Relaxed point defects in Ba2ZnP2O8 (C2/m)

Each is one defect in a periodic cell, named by the atoms that it adds and removes. Nearby atoms may have rearranged, and its site needn't be the most stable one. Unless it was free, the lattice is the bulk crystal's, which may come from another functional.

Ba in place of one O atom (Ba11O39P10Zn5, charge -2), loosely relaxed in r2SCAN:
65
Lattice="6.1014 -7.7981 0.0108 -7.9398 -2.5993 6.616 -4.2629 -7.7981 -6.6377" pbc="T T T"
O -2.864 -9.039 -6.068
P -2.891 -10.345 -5.2
Ba -0.917 -13.08 -4.849
O 1.789 -12.829 -4.401
O -4.186 -10.392 -4.404
O -1.707 -15.665 -4.181
O -1.68 -10.276 -4.208
Ba 0.882 -10.378 -3.224
O -2.467 -12.968 -2.356
O -2.45 -7.879 -2.367
O -8.664 -10.351 -2.32
O 3.436 -10.199 -2.308
O 0.024 -12.853 -2.182
O -6.161 -10.343 -2.08
Ba -3.452 -15.552 -1.877
Ba -3.519 -10.408 -1.791
Ba -3.317 -5.348 -1.76
Ba 2.55 -7.521 -1.749
P -1.277 -12.963 -1.382
P -1.189 -7.92 -1.389
Zn 0.169 -5.248 -1.363
P -7.487 -10.378 -1.334
P -1.444 -2.415 -1.346
O -1.339 -14.274 -0.552
O -1.481 -3.735 -0.572
O -7.532 -14.321 -0.531
O -1.396 -6.647 -0.481
O -1.449 -11.798 -0.39
O -7.657 -11.611 -0.432
O -7.602 -9.123 -0.398
O -1.522 -9.117 -0.377
Zn 0.133 -10.358 -0.292
O 4.5 -9.05 -0.302
Zn -6.132 -7.806 0.024
Zn 6.043 -7.818 0.046
O -4.707 -14.31 0.409
O -4.664 -6.49 0.401
Zn -6.378 -12.951 0.471
O -4.722 -11.601 0.494
O -10.912 -9.005 0.533
O 1.534 -6.653 0.536
O -4.683 -4.009 0.475
O 1.595 -3.728 0.511
O -4.814 -9.121 0.585
O 1.496 -9.14 0.578
P -4.872 -15.493 1.375
P -4.815 -5.264 1.358
P -4.859 -10.403 1.456
P 1.371 -7.869 1.452
Ba -2.54 -7.808 1.842
Ba -2.644 -12.935 1.894
Ba -8.841 -10.193 1.878
Ba -2.61 -2.703 1.912
O -6.133 -5.339 2.108
O 0.059 -7.862 2.221
O -6.161 -10.487 2.272
O -9.77 -7.706 2.328
O -3.633 -5.279 2.342
O -3.648 -10.371 2.392
O -4.235 -7.803 4.223
O -1.755 -7.805 4.482
O -8.099 -4.763 4.489
Ba -5.413 -5.287 4.755
P -3.072 -7.761 5.222
O -3.217 -9.007 6.162

Ba in place of one O atom (Ba11O39P10Zn5, charge +3, atomic moments summing to 0.6 μB), loosely relaxed in r2SCAN:
65
Lattice="6.1014 -7.7981 0.0108 -7.9398 -2.5993 6.616 -4.2629 -7.7981 -6.6377" pbc="T T T"
Zn -4.449 -7.935 -6.42
O -2.873 -8.943 -6.126
P -2.985 -10.277 -5.267
Ba -0.867 -12.931 -4.632
O -4.297 -10.277 -4.512
O 1.793 -12.923 -4.419
O -1.786 -10.31 -4.317
O 3.688 -10.414 -2.401
O -2.44 -12.891 -2.228
O -8.746 -10.419 -2.192
O -2.475 -7.741 -2.234
O 0.054 -12.787 -2.056
O -6.209 -10.403 -2.112
O 0.027 -7.667 -2.012
Ba -3.284 -15.406 -1.858
Ba -3.484 -10.324 -1.884
Ba 2.615 -7.824 -1.819
Ba -3.444 -5.189 -1.821
P -1.259 -2.553 -1.406
P -1.232 -12.89 -1.266
P -7.477 -10.414 -1.287
P -1.291 -7.734 -1.259
O -7.263 -14.403 -0.562
O -1.275 -3.858 -0.581
O -1.32 -14.213 -0.433
O -7.559 -11.679 -0.378
O -7.572 -9.153 -0.371
O 4.561 -9.185 -0.403
O -1.389 -9.022 -0.388
O -1.404 -11.707 -0.277
O -1.454 -6.516 -0.3
O 4.747 -6.48 -0.151
Zn 0.044 -10.347 -0.145
Zn -6.06 -12.943 -0.012
Zn -6.098 -7.851 0.021
Zn 0.01 -5.169 0.05
O -4.687 -14.447 0.377
O -4.623 -11.691 0.436
O 1.433 -9.016 0.432
O 1.406 -3.703 0.419
O -4.657 -9.16 0.459
O -4.799 -6.42 0.542
O -4.707 -3.895 0.483
O 1.312 -6.495 0.619
P -4.887 -15.619 1.375
P -4.698 -10.433 1.358
P 1.264 -7.826 1.417
P -4.862 -5.135 1.403
Ba -2.703 -13.207 1.826
Ba -2.726 -7.652 1.865
Ba -2.63 -2.6 1.912
Ba -8.603 -10.454 2.022
O -5.949 -10.46 2.211
O -3.41 -10.427 2.223
O -9.717 -7.993 2.197
O -0.033 -8.006 2.218
O -6.146 -5.034 2.232
O 2.46 -7.811 2.38
O -3.663 -5.164 2.368
Ba -0.835 -10.431 3.214
O -4.151 -7.992 4.398
O -7.877 -4.892 4.475
O -1.668 -8.289 4.627
Ba -5.148 -5.445 4.845
P -2.967 -7.981 5.374

Ba in place of one O atom (Ba11O39P10Zn5, charge +1, atomic moments summing to 0.5 μB), loosely relaxed in r2SCAN:
65
Lattice="6.1014 -7.7981 0.0108 -7.9398 -2.5993 6.616 -4.2629 -7.7981 -6.6377" pbc="T T T"
O -2.769 -9.116 -6.032
P -2.915 -10.412 -5.201
Ba -0.807 -13.039 -4.672
O 1.782 -12.788 -4.403
O -4.225 -10.495 -4.44
O -1.727 -10.461 -4.217
O 3.676 -10.371 -2.308
O -2.468 -12.976 -2.232
O -8.649 -10.406 -2.239
O -2.476 -7.77 -2.227
O 0.036 -12.981 -2.052
O -6.131 -10.326 -2.121
O 0.03 -7.707 -2.019
Ba -3.445 -10.381 -1.857
Ba -3.429 -5.152 -1.886
Ba -3.371 -15.466 -1.813
Ba 2.67 -7.806 -1.763
P -1.261 -12.972 -1.275
P -7.406 -10.39 -1.308
P -1.284 -7.75 -1.26
P -1.226 -2.519 -1.345
O -7.424 -14.31 -0.562
O -1.289 -3.828 -0.5
O -1.392 -14.24 -0.367
O -7.464 -11.651 -0.403
O -1.399 -11.731 -0.354
O -7.55 -9.145 -0.374
O 4.743 -9.112 -0.402
O -1.391 -9.019 -0.362
O -1.443 -6.508 -0.331
Zn 0.016 -10.375 -0.051
Zn -5.655 -17.822 -0.03
Zn -6.052 -13.04 0.038
Zn -6.118 -7.84 0.064
Zn 0.017 -5.159 0.065
O -4.734 -14.525 0.338
O -4.676 -3.91 0.406
O -4.64 -11.707 0.488
O -4.677 -9.175 0.48
O 1.431 -9.046 0.459
O 1.485 -3.83 0.459
O 1.286 -6.543 0.625
O -4.839 -6.414 0.587
P -4.981 -15.783 1.304
P -4.731 -10.439 1.392
P 1.243 -7.857 1.441
P -4.865 -5.087 1.397
Ba -2.751 -7.624 1.847
Ba -2.769 -13.267 1.862
Ba -2.535 -2.537 1.866
Ba -8.653 -10.489 2.002
O -5.984 -10.453 2.239
O -9.782 -8.037 2.166
O -0.058 -8.035 2.229
O -6.151 -4.921 2.208
O -3.456 -10.421 2.274
O -3.656 -5.106 2.346
O 2.433 -7.836 2.408
Ba -0.968 -10.395 3.367
O -4.335 -7.813 4.302
O -1.847 -7.951 4.419
O -7.882 -5.05 4.427
Ba -5.21 -5.302 4.888
P -3.126 -7.83 5.259
O -3.279 -9.001 6.247

Ba in place of one O atom (Ba11O39P10Zn5, charge -1, atomic moments summing to 0.5 μB), loosely relaxed in r2SCAN:
65
Lattice="6.1014 -7.7981 0.0108 -7.9398 -2.5993 6.616 -4.2629 -7.7981 -6.6377" pbc="T T T"
O -2.854 -9.026 -6.088
P -2.873 -10.332 -5.219
Ba -0.958 -13.107 -4.853
O 1.755 -12.732 -4.415
O -4.157 -10.38 -4.403
O -1.642 -10.263 -4.249
Ba 0.88 -10.378 -3.209
O -2.461 -12.957 -2.356
O -2.406 -7.902 -2.364
O -8.66 -10.388 -2.291
O 3.411 -10.194 -2.272
O 0.03 -12.795 -2.169
O -6.157 -10.37 -2.06
Ba -3.437 -15.57 -1.905
Ba -3.517 -10.405 -1.813
Ba 2.587 -7.476 -1.755
Ba -3.295 -5.363 -1.768
P -1.273 -12.954 -1.383
P -1.155 -7.936 -1.378
Zn 0.174 -5.238 -1.366
P -7.48 -10.385 -1.312
P -1.455 -2.409 -1.326
O -1.324 -14.276 -0.578
O -1.49 -3.732 -0.558
O -7.515 -14.307 -0.488
O -1.378 -6.679 -0.462
O -1.459 -11.8 -0.371
O -7.629 -11.608 -0.381
O -1.475 -9.167 -0.387
O -7.601 -9.118 -0.396
O 4.497 -9.042 -0.284
Zn 0.02 -10.413 0.001
Zn -6.134 -7.807 0.02
Zn 6.032 -7.82 0.06
Zn -6.263 -12.937 0.25
O -4.707 -14.294 0.392
O -4.669 -6.496 0.394
O -4.709 -4.008 0.44
O -4.714 -11.615 0.486
O 1.479 -9.168 0.503
O 1.51 -6.678 0.52
O 1.595 -3.722 0.496
O -4.833 -9.129 0.595
O -10.956 -8.989 0.56
P -4.822 -5.263 1.339
P -4.903 -15.466 1.374
P 1.356 -7.91 1.412
P -4.867 -10.416 1.454
Ba -2.637 -12.96 1.922
Ba -8.861 -10.151 1.887
Ba -2.552 -7.794 1.862
Ba -2.575 -2.716 1.916
O -6.135 -5.313 2.1
O 0.048 -7.948 2.187
O -6.17 -10.541 2.262
O -9.809 -7.676 2.334
O -3.635 -5.257 2.311
O -3.665 -10.381 2.396
O 2.54 -7.924 2.415
O -4.22 -7.753 4.237
O -1.745 -7.748 4.492
O -8.121 -4.765 4.491
Ba -5.429 -5.272 4.754
P -3.059 -7.737 5.238
O -3.207 -8.995 6.156

Zn in place of one O atom (Ba10O39P10Zn6, charge +2), loosely relaxed in r2SCAN:
65
Lattice="6.1014 -7.7981 0.0108 -7.9398 -2.5993 6.616 -4.2629 -7.7981 -6.6377" pbc="T T T"
Zn -4.258 -7.846 -6.614
O -2.813 -9.113 -6.119
P -2.889 -10.397 -5.252
Ba -0.835 -13.101 -4.787
O 1.766 -12.932 -4.492
O -4.121 -10.431 -4.379
O -1.578 -10.389 -4.373
Zn -0.449 -10.133 -2.781
O -2.503 -12.72 -2.307
O -0.087 -11.987 -2.256
O -8.697 -10.292 -2.255
O -2.441 -7.854 -2.305
O 3.616 -10.486 -2.178
O -6.193 -10.248 -2.133
Ba -3.487 -5.212 -1.951
Ba -3.476 -15.441 -1.908
Ba 2.648 -7.849 -1.773
Ba -3.714 -10.327 -1.717
P -1.113 -8.192 -1.612
O -0.218 -6.946 -1.563
P -1.261 -12.655 -1.426
P -7.48 -10.275 -1.327
P -1.249 -2.728 -1.276
O -0.894 -14.071 -0.996
O -1.334 -4.082 -0.458
O -7.546 -14.369 -0.379
O -7.555 -11.539 -0.419
O -7.565 -9 -0.414
O -1.355 -1.528 -0.291
O -1.518 -11.695 -0.233
O -1.395 -8.876 -0.245
Zn 0.184 -5.262 -0.218
Zn -6.21 -12.96 0.038
Zn -6.055 -7.715 -0.029
Zn -0.038 -10.392 0.213
O -4.498 -6.472 0.325
O -4.742 -14.283 0.413
O -10.861 -8.995 0.404
O 1.495 -3.823 0.449
O -4.808 -11.632 0.515
O 1.379 -9.055 0.486
O 1.422 -6.544 0.52
O -4.769 -3.985 0.487
O -4.863 -9.137 0.645
P -4.884 -15.535 1.318
P -4.806 -5.301 1.317
P 1.248 -7.809 1.416
P -4.956 -10.437 1.497
Ba -8.799 -10.173 1.764
Ba -2.632 -2.664 1.931
Ba -2.701 -12.987 1.991
Ba -2.714 -7.864 2.028
O -6.142 -5.533 2.005
O -0.07 -7.78 2.157
O -6.249 -10.53 2.296
O -9.784 -7.736 2.277
O -3.659 -5.236 2.34
O -3.74 -10.445 2.439
O 2.44 -7.835 2.381
O -4.362 -7.844 4.405
O -7.909 -5.268 4.532
O -1.85 -7.806 4.557
Ba -5.277 -5.193 4.701
P -3.143 -7.827 5.341
O -3.249 -9.111 6.238

Zn in place of one O atom (Ba10O39P10Zn6, charge -2), loosely relaxed in r2SCAN:
65
Lattice="6.1014 -7.7981 0.0108 -7.9398 -2.5993 6.616 -4.2629 -7.7981 -6.6377" pbc="T T T"
O -2.882 -9.195 -6.109
Zn -4.499 -7.818 -5.724
P -2.911 -10.48 -5.263
Ba -0.735 -13.004 -4.735
O 1.904 -12.688 -4.458
O -4.196 -10.68 -4.466
O -1.702 -10.44 -4.305
Zn -5.087 -7.794 -3.328
O -2.471 -12.979 -2.293
O -8.556 -10.472 -2.322
O 3.639 -10.375 -2.252
O 0.056 -7.742 -2.171
O 0.024 -12.712 -2.135
O -6.064 -10.707 -2.148
Ba -3.418 -10.439 -1.858
Ba 2.71 -7.774 -1.862
Ba -3.417 -5.124 -1.855
Ba -3.399 -15.651 -1.846
P -7.35 -10.493 -1.36
P -1.311 -7.768 -1.442
P -1.257 -12.943 -1.34
P -1.255 -2.554 -1.296
Zn -5.695 -7.789 -0.881
O -7.433 -14.313 -0.455
O -1.26 -14.241 -0.519
O -7.378 -9.19 -0.543
O -1.36 -9.056 -0.49
O -7.546 -11.677 -0.36
O 4.689 -9.135 -0.364
O -1.373 -6.526 -0.433
O -1.363 -3.836 -0.403
O -1.457 -11.747 -0.348
Zn -6.047 -13.002 -0.004
Zn 0.009 -10.384 -0.017
Zn 0.03 -5.204 0.027
O -4.543 -14.316 0.385
O -4.579 -9.183 0.417
O -4.588 -6.409 0.398
O -4.684 -3.912 0.443
O 1.528 -3.895 0.399
O -4.667 -11.679 0.456
O -10.816 -9.006 0.531
O 1.448 -9.046 0.452
O 1.425 -6.547 0.512
P -4.761 -10.394 1.347
P -4.762 -5.202 1.332
P -4.75 -15.509 1.372
P 1.287 -7.82 1.392
Ba -8.691 -10.353 1.826
Ba -2.558 -13.01 1.912
Ba -2.653 -7.788 1.883
Ba -2.592 -2.62 1.899
O -6.057 -10.382 2.137
O -6.05 -5.215 2.137
O -0.025 -7.858 2.151
O -3.563 -10.429 2.322
O -9.655 -7.746 2.34
O -3.555 -5.17 2.292
O 2.459 -7.828 2.388
O -4.286 -7.765 4.325
O -1.789 -7.828 4.509
O -7.909 -5.173 4.512
Ba -5.284 -5.196 4.749
P -3.084 -7.806 5.3
O -3.276 -9.01 6.236

Zn in place of one O atom (Ba10O39P10Zn6, charge -4), relaxed in r2SCAN:
65
Lattice="6.1014 -7.7981 0.0108 -7.9398 -2.5993 6.616 -4.2629 -7.7981 -6.6377" pbc="T T T"
Zn 1.827 -15.567 -6.566
O -2.925 -9.046 -5.982
P -2.989 -10.387 -5.171
Ba -0.862 -13.01 -4.75
O 1.83 -13.321 -4.489
O -4.316 -10.479 -4.43
O -1.853 -10.342 -4.121
Zn 0.906 -10.355 -3.246
O 3.611 -10.102 -2.383
O -2.534 -7.835 -2.368
O -2.51 -13.088 -2.299
O -8.646 -10.442 -2.266
O -0.032 -13.321 -2.088
O -6.15 -10.526 -2.087
Ba -3.447 -15.628 -1.892
Ba -3.46 -10.447 -1.817
Ba 2.511 -7.565 -1.789
Ba -3.442 -5.206 -1.837
P -1.27 -7.796 -1.393
Zn 0.149 -5.198 -1.4
P -1.323 -13.105 -1.311
P -7.446 -10.465 -1.296
P -1.369 -2.354 -1.334
Zn 0.245 -10.305 -0.847
O -1.486 -3.678 -0.576
O -1.378 -11.816 -0.483
O -7.509 -9.143 -0.456
O -1.445 -9.076 -0.455
O -7.543 -14.329 -0.403
O -1.577 -6.569 -0.442
O -1.533 -14.299 -0.32
O -7.644 -11.628 -0.314
O 4.535 -9.004 -0.282
Zn -6.144 -7.815 0.034
O -10.691 -9.035 0.344
O -4.656 -9.115 0.362
O -4.673 -4.008 0.423
O -4.815 -14.344 0.545
O 1.479 -9.101 0.457
O 1.591 -6.614 0.548
O -4.771 -6.496 0.494
O 1.55 -3.73 0.504
O -4.784 -11.598 0.603
Zn -6.452 -12.983 0.956
P -4.826 -15.65 1.349
P -4.81 -10.276 1.39
P 1.385 -7.874 1.392
P -4.858 -5.202 1.365
Ba -2.524 -7.743 1.829
Ba -2.691 -12.929 1.935
Ba -2.667 -2.701 1.875
Ba -8.768 -10.36 1.98
O -6.1 -10.069 2.181
O 0.072 -7.862 2.173
O -6.153 -5.174 2.159
O -3.596 -10.25 2.332
O -9.741 -7.804 2.321
O -3.664 -5.242 2.345
O 2.546 -7.948 2.428
O -4.226 -7.741 4.272
O -1.759 -7.657 4.499
O -7.975 -4.718 4.572
Ba -5.375 -5.286 4.806
P -3.063 -7.707 5.275
O -3.155 -9.012 6.129

Zn in place of one O atom (Ba10O39P10Zn6, charge +1, atomic moments summing to 0.5 μB), loosely relaxed in r2SCAN:
65
Lattice="6.1014 -7.7981 0.0108 -7.9398 -2.5993 6.616 -4.2629 -7.7981 -6.6377" pbc="T T T"
Zn -4.266 -7.833 -6.613
O -2.841 -9.115 -6.108
P -2.949 -10.403 -5.243
Ba -0.836 -13.05 -4.746
O 1.783 -13.104 -4.5
O -4.233 -10.445 -4.444
O -1.724 -10.397 -4.275
Zn -0.02 -10.165 -2.969
O -2.547 -12.815 -2.265
O -8.665 -10.329 -2.264
O -2.445 -7.821 -2.293
O -0.095 -12.268 -2.173
O 3.637 -10.472 -2.213
O -6.164 -10.347 -2.117
Ba -3.495 -5.189 -1.96
Ba -3.468 -15.475 -1.876
Ba -3.624 -10.348 -1.802
Ba 2.615 -7.854 -1.82
P -1.087 -8.173 -1.642
O -0.251 -6.866 -1.519
P -1.325 -12.737 -1.349
P -7.456 -10.332 -1.323
P -1.246 -2.709 -1.289
O -1.149 -14.122 -0.7
O -1.346 -4.048 -0.458
O -7.568 -14.385 -0.361
O -7.58 -11.583 -0.401
O -7.532 -9.057 -0.419
O -1.565 -11.657 -0.253
O -1.371 -8.864 -0.267
O -1.368 -1.498 -0.321
Zn 0.176 -5.26 -0.245
Zn -6.067 -7.749 -0.007
Zn -0.041 -10.365 0.111
Zn -6.247 -12.975 0.161
O -4.584 -6.429 0.331
O -10.807 -9.015 0.353
O 1.473 -3.82 0.444
O -4.784 -14.306 0.459
O -4.724 -9.116 0.5
O 1.401 -9.028 0.48
O 1.445 -6.519 0.545
O -4.77 -3.936 0.488
O -4.849 -11.617 0.563
P -4.869 -15.594 1.317
P -4.828 -5.246 1.325
P -4.907 -10.344 1.447
P 1.272 -7.793 1.421
Ba -8.787 -10.236 1.777
Ba -2.656 -2.642 1.926
Ba -2.712 -12.982 1.96
Ba -2.692 -7.822 1.988
O -6.141 -5.413 2.067
O -6.198 -10.222 2.236
O -0.047 -7.773 2.165
O -9.766 -7.776 2.268
O -3.647 -5.221 2.311
O -3.697 -10.385 2.398
O 2.455 -7.825 2.4
O -4.369 -7.83 4.397
O -7.898 -5.261 4.529
O -1.861 -7.786 4.553
Ba -5.279 -5.196 4.716
P -3.154 -7.824 5.339
O -3.256 -9.116 6.22

Zn in place of one O atom (Ba10O39P10Zn6, charge -1, atomic moments summing to 0.5 μB), loosely relaxed in r2SCAN:
65
Lattice="6.1014 -7.7981 0.0108 -7.9398 -2.5993 6.616 -4.2629 -7.7981 -6.6377" pbc="T T T"
O -2.894 -9.151 -6.113
Zn -4.444 -7.779 -6.006
P -2.943 -10.433 -5.254
Ba -0.763 -12.961 -4.737
O -4.229 -10.572 -4.453
O 1.884 -12.758 -4.447
O -1.732 -10.403 -4.301
Zn -5.108 -7.797 -3.312
O -2.451 -12.997 -2.299
O -8.545 -10.467 -2.322
O -6.05 -10.651 -2.155
O 3.646 -10.353 -2.241
O 0.035 -7.754 -2.167
O 0.046 -12.802 -2.145
Ba -3.406 -15.65 -1.854
Ba -3.402 -10.462 -1.857
Ba 2.691 -7.772 -1.879
Ba -3.392 -5.1 -1.848
P -7.338 -10.485 -1.365
P -1.324 -7.775 -1.423
P -1.239 -12.974 -1.347
P -1.25 -2.539 -1.287
Zn -5.793 -7.814 -0.64
O -1.266 -14.274 -0.516
O -7.374 -9.179 -0.538
O -1.367 -9.064 -0.47
O -7.433 -14.322 -0.438
O -1.424 -11.772 -0.368
O -7.525 -11.674 -0.375
O -1.373 -6.527 -0.421
O -1.35 -3.827 -0.407
O 4.682 -9.126 -0.335
Zn -6.044 -13.003 -0.002
Zn 0.016 -10.378 -0.019
Zn 0.033 -5.211 0.025
O -4.565 -14.327 0.406
O -4.663 -11.67 0.44
O -4.59 -9.172 0.381
O -4.598 -6.43 0.363
O -4.7 -3.932 0.447
O 1.487 -3.861 0.428
O -10.818 -9.022 0.536
O 1.459 -9.047 0.451
O 1.449 -6.541 0.494
P -4.759 -10.386 1.326
P -4.777 -5.23 1.319
P -4.762 -15.523 1.386
P 1.323 -7.812 1.382
Ba -8.677 -10.353 1.84
Ba -2.575 -12.996 1.923
Ba -2.622 -7.801 1.891
Ba -2.622 -2.66 1.892
O -6.054 -10.363 2.114
O -6.063 -5.27 2.123
O 0.02 -7.836 2.16
O -3.556 -10.405 2.287
O -9.668 -7.758 2.348
O -3.569 -5.209 2.276
O 2.514 -7.82 2.36
O -4.286 -7.79 4.358
O -1.784 -7.836 4.525
O -7.9 -5.125 4.53
Ba -5.279 -5.212 4.743
P -3.077 -7.811 5.316
O -3.25 -9.02 6.265

Zn in place of one O atom (Ba10O39P10Zn6, charge -3, atomic moments summing to 0.5 μB), relaxed in r2SCAN:
65
Lattice="6.1014 -7.7981 0.0108 -7.9398 -2.5993 6.616 -4.2629 -7.7981 -6.6377" pbc="T T T"
Zn 1.823 -15.566 -6.577
O -2.938 -9.104 -6.06
P -3.045 -10.416 -5.215
Ba -0.831 -13.007 -4.74
O 1.854 -13.325 -4.472
O -4.352 -10.456 -4.445
O -1.875 -10.405 -4.212
Zn 0.903 -10.365 -3.265
O 3.632 -10.25 -2.354
O -2.459 -7.779 -2.354
O -2.508 -13.058 -2.31
O -8.623 -10.391 -2.299
O -0.023 -13.275 -2.109
O -6.131 -10.464 -2.094
Ba -3.478 -15.592 -1.883
Ba -3.45 -10.413 -1.824
Ba 2.545 -7.65 -1.809
Ba -3.429 -5.203 -1.85
P -1.187 -7.766 -1.399
P -1.316 -13.072 -1.329
P -7.433 -10.426 -1.313
P -1.311 -2.445 -1.349
Zn 0.246 -10.316 -0.862
Zn 0.166 -5.218 -0.631
O -1.37 -11.782 -0.498
O -1.402 -9.031 -0.46
O -1.383 -3.751 -0.532
O -7.572 -14.345 -0.392
O -7.638 -11.614 -0.36
O -7.515 -9.122 -0.449
O -1.459 -6.522 -0.419
O -1.519 -14.269 -0.343
O 4.588 -9.063 -0.34
Zn -6.141 -7.789 0.019
O -10.697 -9.059 0.351
O -4.666 -9.104 0.396
O 1.467 -9.033 0.424
O -4.657 -3.983 0.414
O -4.806 -14.361 0.543
O -4.744 -6.476 0.458
O 1.463 -6.535 0.515
O 1.415 -3.804 0.465
O -4.806 -11.59 0.596
Zn -6.446 -12.993 0.942
P -4.845 -5.19 1.343
P -4.806 -15.664 1.356
P -4.839 -10.281 1.403
P 1.329 -7.824 1.368
Ba -2.56 -7.76 1.84
Ba -2.699 -12.919 1.893
Ba -8.779 -10.408 1.922
Ba -2.703 -2.646 1.885
O -6.145 -5.184 2.13
O -6.131 -10.077 2.196
O 0.037 -7.843 2.169
O -9.702 -7.825 2.307
O -3.658 -5.231 2.332
O -3.635 -10.274 2.363
O 2.522 -7.84 2.358
O -4.289 -7.765 4.304
O -1.811 -7.702 4.506
O -7.94 -4.852 4.515
Ba -5.322 -5.235 4.771
P -3.109 -7.733 5.291
O -3.204 -9.036 6.155

Zn in place of one P atom (Ba10O40P9Zn6, charge -3), loosely relaxed in r2SCAN:
65
Lattice="6.1014 -7.7981 0.0108 -7.9398 -2.5993 6.616 -4.2629 -7.7981 -6.6377" pbc="T T T"
Zn -4.268 -7.785 -6.599
O -2.883 -9.179 -6.224
P -2.983 -10.451 -5.335
Ba -0.778 -13.031 -4.73
O 1.851 -12.865 -4.518
O -4.268 -10.486 -4.538
O -1.759 -10.477 -4.408
O -2.83 -7.782 -2.521
O -2.448 -13.134 -2.414
O 3.632 -10.261 -2.403
O -8.607 -10.439 -2.332
O 0.229 -7.621 -2.299
O 0.047 -13.151 -2.155
O -6.096 -10.448 -2.173
Ba 2.569 -7.73 -1.955
Ba -3.429 -15.661 -1.893
Ba -3.328 -10.215 -1.892
Ba -3.335 -5.359 -1.85
P -1.278 -13.115 -1.412
P -7.391 -10.437 -1.382
P -1.294 -2.458 -1.428
Zn -1.297 -7.764 -1.214
O -1.428 -14.364 -0.482
O -1.426 -11.89 -0.512
O -7.52 -11.691 -0.476
O -7.512 -9.188 -0.477
O 4.671 -9.028 -0.46
O -1.394 -3.701 -0.542
O -7.493 -14.308 -0.438
Zn -6.09 -7.837 -0.067
Zn -6.083 -12.964 -0.037
O -1.555 -9.316 -0.028
O -1.581 -6.251 0.041
Zn -0.062 -10.375 0.117
Zn -0.048 -5.246 0.115
O -4.673 -14.326 0.335
O -4.662 -11.641 0.344
O -4.69 -9.134 0.358
O 1.527 -9.074 0.443
O -10.819 -9.032 0.429
O 1.387 -3.892 0.36
O 1.511 -6.562 0.534
O -4.751 -6.458 0.473
O -4.782 -3.948 0.48
P -4.802 -15.539 1.31
P -4.825 -10.389 1.265
P 1.412 -7.851 1.385
P -4.88 -5.212 1.379
Ba -2.66 -12.924 1.823
Ba -2.551 -7.805 1.823
Ba -2.616 -2.688 1.827
O -6.148 -10.414 1.979
Ba -8.827 -10.378 2.121
O 0.136 -7.892 2.21
O -9.681 -7.708 2.221
O -6.185 -5.24 2.157
O -3.663 -10.393 2.262
O 2.635 -7.878 2.332
O -3.705 -5.183 2.365
O -4.322 -7.763 4.355
O -7.922 -4.98 4.415
O -1.817 -7.792 4.514
Ba -5.315 -5.211 4.731
P -3.115 -7.773 5.299
O -3.229 -8.997 6.243

Zn in place of one P atom (Ba10O40P9Zn6, charge -2, atomic moments summing to 0.9 μB), loosely relaxed in r2SCAN:
65
Lattice="6.1014 -7.7981 0.0108 -7.9398 -2.5993 6.616 -4.2629 -7.7981 -6.6377" pbc="T T T"
O -2.863 -9.163 -6.23
P -2.957 -10.464 -5.365
Ba -0.807 -13.038 -4.725
O -4.235 -10.493 -4.552
O 1.828 -12.912 -4.535
O -1.729 -10.474 -4.432
O -2.606 -7.812 -2.591
O -2.45 -13.088 -2.383
O 3.58 -10.269 -2.373
O -8.584 -10.443 -2.335
O 0.048 -13.07 -2.13
O -6.079 -10.41 -2.133
O 0.128 -6.541 -1.975
Ba -3.431 -15.653 -1.907
Ba -3.337 -10.271 -1.908
Ba 2.559 -7.693 -1.85
Ba -3.345 -5.303 -1.917
P -1.277 -13.081 -1.387
P -7.389 -10.433 -1.365
P -1.314 -2.47 -1.433
Zn -1.243 -7.661 -1.234
O -1.347 -3.77 -0.618
O -1.42 -14.351 -0.488
O -7.517 -11.694 -0.468
O -7.515 -14.341 -0.432
O -1.444 -11.874 -0.448
O -7.539 -9.196 -0.437
O 4.623 -9.088 -0.408
Zn 0.078 -5.326 -0.331
O -1.451 -9.253 -0.218
Zn -6.109 -12.986 -0.032
Zn -6.125 -7.831 -0.002
Zn -0.016 -0.03 0.008
Zn -0.041 -10.425 0.11
O -1.56 -6.295 0.083
O -4.702 -14.347 0.317
O 1.429 -3.876 0.306
O -4.717 -11.656 0.44
O -10.822 -9.059 0.415
O 1.521 -9.083 0.373
O -4.699 -6.482 0.386
O -4.786 -9.158 0.505
O -4.759 -3.975 0.479
O 1.495 -6.59 0.606
P -4.828 -15.56 1.285
P -4.851 -5.269 1.34
P -4.88 -10.433 1.387
P 1.396 -7.912 1.394
Ba -2.669 -12.967 1.84
Ba -2.572 -2.745 1.835
Ba -2.572 -7.89 1.875
Ba -8.862 -10.335 2.037
O -6.16 -5.335 2.111
O -6.189 -10.503 2.159
O 0.109 -8.038 2.192
O -9.712 -7.725 2.206
O 2.609 -7.965 2.348
O -3.67 -5.254 2.32
O -3.691 -10.423 2.351
O -4.324 -7.789 4.336
O -7.957 -4.896 4.399
O -1.817 -7.776 4.506
Ba -5.324 -5.216 4.7
P -3.117 -7.785 5.285
O -3.232 -9.043 6.192
